Relaxed surfaces of InSn2Bi (I-42d)

Miller indices refer to the conventional cell with roughly a = 6.7 Å, c = 13.4 Å. A slab's termination, or an adsorbate's site, needn't be the most stable one. Unless it was free, the lattice is the bulk crystal's, which may come from another functional.

A (211) slab (8 Bi, 8 In and 16 Sn atoms), relaxed in PBEsol with the first 12 atoms held:
32
Lattice="8.1661 0 0 0.049 12.4525 0 0 0 25.8032" pbc="T T F"
Sn 2.788 6.133 11.005
Bi 4.083 0.887 11.319
Sn 1.319 1.807 11.78
Bi 2.755 8.893 12.044
Sn 8.157 9.873 12.357
In 1.377 4.447 12.769
Sn 6.871 5.306 13.034
In 0 0 13.495
Sn 5.494 0.799 13.907
Bi 6.838 8.006 14.22
Sn 4.074 8.926 14.682
Bi 5.46 3.559 14.946
Sn 7.931 11.502 7.514
Bi 1.572 6.789 8.407
In 1.85 9.836 8.525
Bi 8.009 1.565 9.146
Sn 5.153 2.699 9.189
Sn 2.156 3.481 9.271
Sn 7.127 7.24 9.568
In 6.892 10.043 9.751
Sn 4.135 10.631 10.098
In 5.463 5.172 10.573
Sn 2.598 4.31 15.346
In 4.025 11.577 15.703
Sn 1.343 0.088 15.966
In 2.374 7.059 16.038
Sn 7.952 8.02 16.993
In 5.471 6.057 17.102
Sn 6.103 0.143 17.288
Bi 1.476 2.611 17.44
Sn 6.68 3.036 17.66
Bi 0.192 10.832 18.022

A (116) slab (12 Bi, 12 In and 24 Sn atoms), relaxed in PBEsol with the first 16 atoms held:
48
Lattice="9.4011 0 0 0 15.6028 0 0 0 25.0557" pbc="T T F"
In 0 7.106 11.253
Bi 4.701 7.106 11.253
In 2.35 14.908 11.253
Bi 7.051 14.908 11.253
Sn 6.971 2.215 11.722
Sn 4.78 10.017 11.722
Sn 2.43 2.071 11.791
Sn 9.321 9.873 11.791
Bi 0 2.858 13.265
In 4.701 2.858 13.265
Bi 2.35 10.659 13.265
In 7.051 10.659 13.265
Sn 0.08 5.769 13.734
Sn 2.271 13.57 13.734
Sn 4.621 5.624 13.802
Sn 7.131 13.426 13.802
Sn 0.212 3.225 7.183
Sn 2.139 11.026 7.183
Bi 7.762 7.654 7.368
Bi 3.99 15.456 7.368
In 1.129 0.602 7.837
In 1.221 8.403 7.837
Sn 4.877 2.314 8.542
Sn 6.875 10.115 8.542
In 7.519 3.356 9.146
In 4.233 11.158 9.146
Bi 2.325 3.63 9.254
Bi 0.026 11.431 9.254
Sn 2.301 6.52 9.689
Sn 0.049 14.322 9.689
Sn 7.161 6.154 9.855
Sn 4.59 13.955 9.855
In 2.429 6.531 15.266
Bi 7.088 6.46 15.321
Bi 4.664 14.261 15.321
In 9.323 14.332 15.266
Sn 4.51 1.626 15.787
Sn 7.242 9.428 15.787
Sn 9.252 1.44 15.853
Sn 2.5 9.241 15.853
In 6.9 2.827 16.75
In 4.852 10.628 16.75
Sn 1.047 4.787 16.931
Sn 1.303 12.588 16.931
Bi 2.151 2.121 17.493
Bi 0.199 9.923 17.493
Sn 7.76 5.249 17.983
Sn 3.991 13.05 17.983

A (001) slab (4 Bi, 4 In and 8 Sn atoms), relaxed in PBEsol with the first 8 atoms held:
16
Lattice="6.6476 0 0 0 6.6476 0 0 0 26.1458" pbc="T T F"
Sn 1.549 1.662 10.569
Sn 5.098 4.986 10.569
Bi 3.324 0 12.238
In 0 3.324 12.238
Sn 4.986 1.775 13.908
Sn 1.662 4.873 13.908
Bi 0 0 15.577
In 3.324 3.324 15.577
Sn 4.044 1.661 7.01
Sn 1.966 6.518 8.095
In 5.898 0.423 8.805
Bi 3.013 3.726 8.969
Sn 1.746 1.717 17.3
Sn 5.109 4.773 17.284
In 2.573 5.761 18.277
Bi 0.5 3.727 19.09

A (301) slab (10 Bi, 10 In and 20 Sn atoms), relaxed in PBEsol with the first 16 atoms held:
40
Lattice="6.6476 0 0 -3.3238 20.3067 0 0 0 25.1167" pbc="T T F"
Sn 1.549 11.8 10.509
In 3.324 3.294 10.782
Sn -1.662 15.076 11.167
Bi 0 6.588 11.329
Sn 1.775 18.388 11.602
Bi 3.324 9.881 11.875
Sn 1.662 1.393 12.037
In 0 13.175 12.422
Sn 4.873 4.669 12.695
In 3.324 16.469 12.968
Sn 1.662 7.944 13.353
Bi 0 19.763 13.515
Sn -1.549 11.256 13.788
Bi 0 2.75 14.061
Sn 1.662 14.568 14.223
In 3.324 6.044 14.608
Bi 5.797 4.401 7.058
Sn 2.317 15.666 7.457
Sn 0.299 13.969 8.748
In 3.709 5.605 8.775
Bi 3.776 13.356 9.014
Sn 5.499 2.384 9.158
Sn -2.845 17.388 9.324
Sn 0.964 4.514 9.421
In -0.983 10.871 9.438
Bi 0.168 17 9.491
Sn 4.674 8.181 9.779
In -3.257 20.249 10.093
Sn -1.592 17.686 14.89
In 0.172 9.489 15.278
Sn 4.821 0.979 15.62
Bi 3.258 12.589 15.745
Sn 1.03 4.797 15.946
In 2.521 18.555 16.033
Sn -1.118 7.003 16.14
Sn -0.412 13.26 16.165
Bi 0.49 16.258 16.405
In 3.818 3.614 16.525
Sn 1.174 11.149 17.393
Bi -0.816 4.992 18.238

A (312) slab (12 Bi, 12 In and 24 Sn atoms), relaxed in PBEsol with the first 20 atoms held:
48
Lattice="8.1661 0 0 -2.6567 18.0214 0 0 0 26.6949" pbc="T T F"
Sn 4.166 11.043 11.24
Sn 5.451 15.659 11.308
Sn 1.319 2.06 11.444
Sn 2.788 6.454 11.376
In 0 0 12.846
In 1.377 4.505 12.846
Bi 2.755 9.011 12.846
Bi 4.132 13.516 12.846
Sn 6.871 5.311 13.245
Sn -0.009 9.928 13.313
Sn 5.494 0.723 13.381
Sn 1.368 14.35 13.449
Bi 5.46 3.279 14.851
Bi 6.838 7.785 14.851
In 0.049 12.29 14.851
In 1.426 16.795 14.851
Sn 2.697 4.196 15.319
Sn -1.246 17.601 15.251
Sn 5.543 13.013 15.387
Sn 4.074 8.619 15.455
Sn -1.506 17.688 7.629
Bi -0.102 2.087 8.839
Sn -0.22 12.42 8.85
Bi 1.584 7.558 8.91
Sn 5.098 3.463 8.968
In 4.133 16.824 8.975
Sn 1.106 17.015 9.131
Sn 2.131 4.132 9.287
In 1.872 10.552 9.552
Sn -1.028 7.835 10.1
In 5.491 5.639 10.783
In -1.244 10.567 10.772
Bi 0.09 14.707 10.792
Bi 4.125 1.382 10.862
In 2.687 6.572 16.854
In 4.073 11.03 16.885
Bi 5.47 15.57 16.876
Bi 1.678 1.968 17.017
Sn 1.436 11.937 17.293
Sn 2.599 16.278 17.386
Sn 6.853 3.051 17.484
In 4.678 1.111 17.649
Sn -0.077 7.331 17.575
In 5.518 5.721 17.698
Sn 6.313 11.654 18.479
Bi 0.343 9.877 19.092
Bi 1.565 14.204 19.149
Sn -1.404 14.391 19.319

A (101) slab (12 Bi, 12 In and 24 Sn atoms), relaxed in PBEsol with the first 26 atoms held:
48
Lattice="8.1661 0 0 -2.7547 12.1441 0 0 0 32.3134" pbc="T T F"
Bi 4.083 5.458 11.693
Bi -1.377 11.53 11.693
Sn -0.034 1.834 12.538
Sn 2.672 7.906 12.538
In 5.46 1.206 13.181
In 0 7.278 13.181
Sn 4.049 3.53 13.925
Sn -1.411 9.602 13.925
In 1.377 3.025 14.669
In 4.083 9.097 14.669
Sn 0.058 5.432 15.312
Sn 2.764 11.504 15.312
Bi 5.46 4.845 16.157
Bi 0 10.917 16.157
Sn 1.435 1.303 16.901
Sn 4.141 7.375 16.901
Bi 6.838 0.592 17.644
Bi 1.377 6.664 17.644
Sn 5.427 3.04 18.489
Sn -0.034 9.112 18.489
In 2.755 2.411 19.132
In 5.46 8.483 19.132
Sn 1.344 4.736 19.876
Sn 4.049 10.808 19.876
In 6.838 4.231 20.62
In 1.377 10.303 20.62
Sn 6.797 2.998 7.7
Sn 2.109 7.473 7.849
In 7.603 0.453 8.546
In -0.472 7.963 8.975
In 4.384 2.455 9.209
Sn 2.596 4.816 9.187
Sn 5.624 10.008 9.397
Bi 2.701 9.509 10.068
Bi 0.026 3.692 10.254
Sn 4.138 0.118 10.862
Sn -1.36 6.178 10.978
Sn 2.988 0.645 21.31
Sn 5.466 6.661 21.29
Bi -2.603 12.113 22.027
Bi 2.677 5.994 22.214
Sn 0.996 8.456 22.786
Sn 6.954 2.449 22.878
Sn 1.842 3.009 22.933
Bi -1.633 7.71 23.815
Bi 4.389 1.189 23.861
In 2.785 10.421 23.892
Sn 5.619 10.476 24.49

A (301) slab (20 Bi, 20 In and 40 Sn atoms), relaxed in PBEsol with the first 30 atoms held:
80
Lattice="6.6476 0 0 0 40.6135 0 0 0 25.3899" pbc="T T F"
In 3.324 3.294 10.782
In 0 23.601 10.782
Sn 4.986 15.076 11.167
Sn 1.662 35.382 11.167
Bi 0 6.588 11.329
Bi 3.324 26.894 11.329
Sn 1.775 18.388 11.602
Sn 5.098 38.695 11.602
Bi 3.324 9.881 11.875
Bi 0 30.188 11.875
Sn 1.662 1.393 12.037
Sn 4.986 21.7 12.037
In 0 13.175 12.422
In 3.324 33.482 12.422
Sn 4.873 4.669 12.695
Sn 1.549 24.975 12.695
In 3.324 16.469 12.968
In 0 36.776 12.968
Sn 1.662 7.944 13.353
Sn 4.986 28.251 13.353
Bi 0 19.763 13.515
Bi 3.324 40.069 13.515
Sn 5.098 11.256 13.788
Sn 1.775 31.563 13.788
Bi 0 2.75 14.061
Bi 3.324 23.056 14.061
Sn 1.662 14.568 14.223
Sn 4.986 34.875 14.223
In 3.324 6.044 14.608
In 0 26.35 14.608
Bi 5.828 4.29 7.118
Bi 2.492 24.749 7.096
Sn 2.471 15.67 7.453
Sn 1.239 38.818 7.973
Sn 0.395 14.001 8.676
In 3.734 5.596 8.758
In 0.485 26.033 8.894
Bi 3.915 13.34 8.964
Bi 0.479 33.707 8.978
Sn 5.518 2.295 9.244
Sn 2.187 22.72 9.172
Sn 6.284 36.723 9.211
Sn 3.859 17.431 9.336
Sn 4.333 24.854 9.416
In 2.51 31.41 9.356
Sn 0.983 4.489 9.461
In 5.757 10.845 9.487
Bi 0.196 16.971 9.493
Bi 3.288 37.344 9.639
Sn 4.674 8.189 9.781
Sn 1.496 28.668 9.772
In 3.363 20.27 10.114
In 0.199 40.431 10.112
Sn 1.62 11.886 10.455
Sn 5.055 32.267 10.498
Sn 5.055 17.684 14.892
Sn 1.62 38.065 14.935
In 0.199 9.519 15.278
In 3.363 29.681 15.276
Sn 4.674 1.148 15.609
Sn 1.496 21.282 15.618
Bi 3.288 12.607 15.751
Sn 0.983 4.848 15.929
Bi 0.196 32.979 15.897
In 5.757 39.106 15.903
In 2.51 18.541 16.034
Sn 4.333 25.097 15.974
Sn 5.518 7.043 16.146
Sn 3.859 32.52 16.054
Sn 6.284 13.227 16.179
Sn 2.187 27.231 16.218
Bi 0.479 16.244 16.412
Bi 3.915 36.611 16.426
In 0.485 23.918 16.496
In 3.734 3.741 16.632
Sn 0.395 35.95 16.714
Sn 1.239 11.133 17.417
Sn 2.471 34.281 17.937
Bi 5.828 5.048 18.272
Bi 2.492 25.202 18.294

A (100) slab (8 Bi, 8 In and 16 Sn atoms), relaxed in PBEsol with the first 12 atoms held:
32
Lattice="6.6476 0 0 0 13.3553 0 0 0 27.7552" pbc="T T F"
In 0 0 12.216
In 3.324 3.339 12.216
Bi 0 6.678 12.216
Bi 3.324 10.016 12.216
Sn 1.662 1.669 13.765
Sn 4.873 5.008 13.878
Sn 5.098 11.686 13.878
Sn 1.662 8.347 13.99
Bi 3.324 0 15.54
Bi 0 3.339 15.54
In 3.324 6.678 15.54
In 0 10.016 15.54
Sn 2.165 9.053 7.226
Sn 3.934 11.005 8.43
Bi 0.389 2.714 8.771
In 0.041 10.052 8.83
Bi 2.906 0.486 8.896
In 2.591 7.056 9.188
Sn 4.906 8.288 10.361
Sn 1.573 4.76 10.49
Sn 1.583 11.761 10.534
Sn 5.026 1.69 10.625
Sn 4.945 8.368 17.131
Sn 1.74 5.084 17.221
Sn 1.751 11.438 17.265
Sn 5.066 1.611 17.394
In 0.733 0.378 18.567
In 3.283 3.375 18.925
Bi 0.418 7.163 18.859
Bi 2.935 9.391 18.985
Sn 6.037 4.327 19.326
Sn 1.159 2.375 20.529

A (310) slab (10 Bi, 10 In and 20 Sn atoms), relaxed in PBEsol with the first 16 atoms held:
40
Lattice="12.4526 0 0 -5.2909 11.2727 0 0 0 24.0623" pbc="T T F"
Sn 8.942 4.208 10.312
In 0 0 10.419
Bi 3.581 5.636 10.419
Sn 0.01 9.883 10.526
Sn 0.821 5.412 11.434
In 4.452 1.127 11.47
Bi 8.033 6.764 11.47
Sn 4.582 10.934 11.506
Sn 1.812 0.826 12.414
Bi 8.904 2.255 12.521
In 0.032 7.891 12.521
Sn 5.333 6.501 12.628
Sn 6.144 2.03 13.536
Bi 0.903 3.382 13.572
Sn -2.547 7.552 13.608
In 4.484 9.018 13.572
Bi 2.293 1.494 7.493
Sn 3.162 7.633 8.145
Sn 8.987 1.914 8.183
In 6.744 3.849 8.245
Bi -1.906 9.87 8.186
In 6.072 6.771 8.264
Sn 0.171 7.477 8.546
Sn -0.434 2.148 8.594
In -0.916 4.857 9.246
Sn 4.175 2.902 9.257
Sn 7.967 8.798 9.258
Bi 2.719 10.448 9.282
Sn 1.831 8.922 14.518
In 5.694 4.602 14.727
Bi -3.518 10.168 14.696
Sn 10.57 3.027 14.88
Sn 3.412 1.643 14.984
In 9.003 5.448 15.333
Sn 2.817 4.712 15.474
In 9.742 0.273 15.553
Bi 6.703 0.233 15.837
Bi 0.617 6.586 15.758
Sn 6.315 9.299 15.847
Sn 6.688 6.441 16.721

A (107) slab (12 Bi, 12 In and 24 Sn atoms), relaxed in PBEsol with the first 18 atoms held:
48
Lattice="6.6476 0 0 -3.3238 24.2059 0 0 0 25.2339" pbc="T T F"
Bi 0 14.19 10.668
Sn 1.775 19.443 10.898
Bi 3.324 0.489 11.127
Sn 4.986 5.634 11.387
In 3.324 10.995 11.585
Sn -1.775 16.248 11.815
In 3.324 21.501 12.044
Sn 1.662 2.656 12.242
Bi 0 7.8 12.502
Sn 1.775 13.053 12.732
Bi 0 18.306 12.961
Sn 1.662 23.45 13.221
In 3.324 4.605 13.419
Sn 4.873 9.858 13.649
In 3.324 15.111 13.878
Sn -1.662 20.472 14.076
Bi 0 1.411 14.336
Sn 1.775 6.663 14.565
Sn 4.996 7.048 7.274
Sn 1.491 15.265 8.258
Sn 4.41 1.551 8.569
Bi 2.295 12.345 8.701
Bi 0.414 20.825 8.657
Sn 0.154 5.416 8.935
In -0.778 9.233 8.867
In 2.454 23.217 8.915
Sn -0.317 17.61 9.348
Sn -1.568 11.952 9.409
Bi 2.934 6.656 9.461
In 3.093 17.141 9.759
Sn -1.622 22.458 9.984
In -0.285 2.866 10.189
Sn 1.649 9.127 10.349
Bi 0.007 11.882 14.793
Sn 1.862 17.283 15.087
In -0.1 22.552 15.26
Sn 4.865 3.491 15.565
In 3.176 8.895 15.776
Sn -1.763 13.998 15.966
Sn 2.6 21.814 16.042
Sn -0.467 8.306 16.198
Bi 3.757 19.13 16.405
In 0.879 15.012 16.59
Sn -2.146 24.013 16.607
In 2.179 2.715 16.705
Bi 0.269 5.284 16.74
Sn 1.363 10.638 17.148
Bi 2.792 13.189 17.903
